Relaxed crystal structures

Ho2NiSb4 (P-4m2), relaxed in r2SCAN+rVV10:
{"group": "P-4m2", "cell": {"a": 4.278, "c": 9.243}, "sites": [["Ho", "2g", 0, 0.5, 0.2338], ["Ni", "1a", 0, 0, 0], ["Sb", "1c", 0.5, 0.5, 0.5], ["Sb", "1d", 0, 0, 0.5], ["Sb", "2g", 0, 0.5, 0.8692]]}

V3Sb4 (C2/m), relaxed in r2SCAN+rVV10:
{"group": "C2/m", "cell": {"a": 12.75, "b": 4.344, "c": 5.52, "beta": 106.23}, "sites": [["V", "2a", 0, 0, 0], ["V", "4i", 0.2119, 0, 0.3644], ["Sb", "4i", 0.1779, 0, 0.8332], ["Sb", "4i", 0.4361, 0, 0.6788]]}

V3Sb4 (C2/m), relaxed in PBEsol:
{"group": "C2/m", "cell": {"a": 12.52, "b": 4.292, "c": 5.41, "beta": 107.82}, "sites": [["V", "2a", 0, 0, 0], ["V", "4i", 0.2108, 0, 0.3637], ["Sb", "4i", 0.1736, 0, 0.825], ["Sb", "4i", 0.4357, 0, 0.6838]]}

V3Sb4 (C2/m), relaxed in r2SCAN+rVV10:
{"group": "I2/m", "cell": {"a": 6.891, "b": 3.382, "c": 12.799, "beta": 94.28}, "sites": [["V", "2a", 0, 0, 0], ["V", "4i", 0.9503, 0, 0.2537], ["Sb", "4i", 0.3186, 0, 0.3571], ["Sb", "4i", 0.344, 0, 0.9065]]}
